Relaxed surfaces of KYTe2 (R-3m)

Miller indices refer to the conventional cell with roughly a = 4.4 Å, c = 24.5 Å. A slab's termination, or an adsorbate's site, needn't be the most stable one. Unless it was free, the lattice is the bulk crystal's, which may come from another functional.

A (10-14) slab (5 K, 10 Te and 5 Y atoms), relaxed in r2SCAN+rVV10:
20
Lattice="4.4642 0 0 0 9.6019 0 0 0 28.9383" pbc="T T F"
Te 0 6.077 7.685
K 2.232 3.351 7.781
Te 0 0.617 8.085
Y 2.232 8.057 8.211
Y 0 0.69 11.194
K 0 5.433 11.155
Te 2.232 8.118 11.171
Te 2.232 2.8 11.348
Te 0 0.592 14.301
Y 2.232 2.725 14.469
K 2.232 7.526 14.469
Te 0 4.859 14.637
Te 2.232 2.65 17.59
Y 0 4.76 17.744
K 0 0.018 17.783
Te 2.232 6.934 17.767
Y 2.232 6.996 20.728
Te 0 4.833 20.853
K 2.232 2.099 21.157
Te 0 8.976 21.253

A (10-17) slab (12 K, 24 Te and 12 Y atoms), relaxed in r2SCAN+rVV10:
48
Lattice="8.9285 0 0 -2.2321 12.1245 0 0 0 31.0588" pbc="T T F"
K 6.695 11.738 7.795
Te 0.021 9.459 8.661
Te 4.443 9.458 8.661
Te -0.002 5.374 9.372
Te 4.466 5.4 9.385
Y 2.229 7.442 9.366
Y 6.699 7.456 9.383
K 2.268 2.942 10.345
K 6.66 2.94 10.345
Te 0 0.398 11.162
Te 4.464 0.381 11.19
Y 0.017 10.427 11.604
Y 4.447 10.425 11.601
Te 2.23 8.317 12.194
Te 6.698 8.336 12.206
K -0.004 5.735 12.927
K 4.468 5.743 12.936
Te 2.232 3.245 13.829
Te 6.696 3.245 13.828
Y -0.003 1.144 14.222
Y 4.467 1.129 14.208
Te -0.008 11.162 14.623
Te 4.473 11.159 14.621
K 2.23 8.633 15.524
K 6.699 8.626 15.534
Te 0.008 6.097 16.436
Te 4.456 6.101 16.437
Y 2.235 3.991 16.836
Y 6.694 4.006 16.851
Te 0 1.89 17.23
Te 4.464 1.89 17.23
K 0.004 11.525 18.132
K 4.46 11.516 18.123
Te 2.231 8.923 18.853
Te 6.698 8.942 18.865
Y -0.017 6.832 19.455
Y 4.481 6.834 19.458
Te 2.232 4.736 19.897
Te 6.697 4.754 19.868
K -0.036 2.193 20.714
K 4.501 2.195 20.713
Y 2.229 9.803 21.676
Y 6.7 9.817 21.693
Te 0.002 11.885 21.687
Te 4.462 11.859 21.674
Te -0.021 7.8 22.397
Te 4.486 7.801 22.397
K 2.234 5.521 23.264

A (0001) slab (4 K, 8 Te and 4 Y atoms), relaxed in r2SCAN+rVV10:
16
Lattice="4.4642 0 0 0 7.7323 0 0 0 31.7618" pbc="T T F"
K 0 7.731 8.16
Te 0 2.626 10.094
Te 2.232 6.394 10.122
Y 2.232 1.315 11.802
Y 0 5.129 11.859
Te 0 0.003 13.527
Te 2.232 3.86 13.566
K 0 2.553 15.891
K 2.232 6.468 15.87
Te 2.232 1.286 18.235
Te 0 5.16 18.195
Y 2.232 3.892 19.903
Y 0 7.706 19.959
Te 0 2.627 21.64
Te 2.232 6.395 21.668
K 2.232 1.29 23.601

A (10-11) slab (8 K, 16 Te and 8 Y atoms), relaxed in r2SCAN+rVV10:
32
Lattice="8.501 0 0 2.3443 8.6152 0 0 0 30.8325" pbc="T T F"
K 2.585 8.575 7.729
Te 3.181 1.441 8.552
Te 4.287 5.774 8.582
Y 5.189 3.234 9.872
Y 6.372 7.496 9.881
Te 6.623 0.519 10.596
Te 7.742 4.821 10.644
K 1.151 2.046 11.421
K 2.284 6.27 11.44
Te 4.113 3.496 12.622
Te 5.281 7.827 12.618
Y 5.449 0.826 13.509
Y 6.61 5.145 13.504
Te 7.835 2.496 14.497
Te 9.016 6.798 14.49
K 2.345 3.984 15.42
K 3.516 8.301 15.412
Te 4.182 1.174 16.335
Te 5.346 5.487 16.342
Y 6.568 2.844 17.323
Y 7.752 7.14 17.328
Te 7.905 0.174 18.21
Te 9.081 4.458 18.215
K 2.365 1.623 19.411
K 3.577 6.015 19.393
Te 5.395 3.15 20.236
Te 6.619 7.464 20.188
Y 6.829 0.435 20.96
Y 7.99 4.789 20.952
Te 8.837 2.228 22.28
Te 10.075 6.511 22.251
K 3.276 3.71 23.104
